Relaxed crystal structures

TbMnSi (Pnma), relaxed in r2SCAN:
{"group": "Pnma", "cell": {"a": 7.005, "b": 4.141, "c": 7.955}, "sites": [["Tb", "4c", 0.0164, 0.25, 0.1846], ["Mn", "4c", 0.1457, 0.25, 0.5624], ["Si", "4c", 0.2805, 0.25, 0.8874]]}

ErMn6Ge6 (P6/mmm), relaxed in r2SCAN:
{"group": "P6/mmm", "cell": {"a": 5.168, "c": 8.126}, "sites": [["Er", "1a", 0, 0, 0], ["Mn", "6i", 0.5, 0, 0.2511], ["Ge", "2c", "1/3", "2/3", 0], ["Ge", "2d", "1/3", "2/3", 0.5], ["Ge", "2e", 0, 0, 0.3437]]}

Dy6Mn23 (Fm-3m), relaxed in r2SCAN:
{"group": "Fm-3m", "cell": {"a": 12.717}, "sites": [["Dy", "24e", 0.2958, 0, 0], ["Mn", "4a", 0, 0, 0], ["Mn", "24d", 0, 0.25, 0.25], ["Mn", "32f", 0.1198, 0.1198, 0.1198], ["Mn", "32f", 0.3223, 0.3223, 0.3223]]}

MnCo (R-3m), relaxed in r2SCAN:
{"group": "R-3m", "cell": {"a": 4.032, "c": 10.442}, "sites": [["Mn", "6c", 0, 0, 0.1266], ["Co", "6c", 0, 0, 0.3705]]}
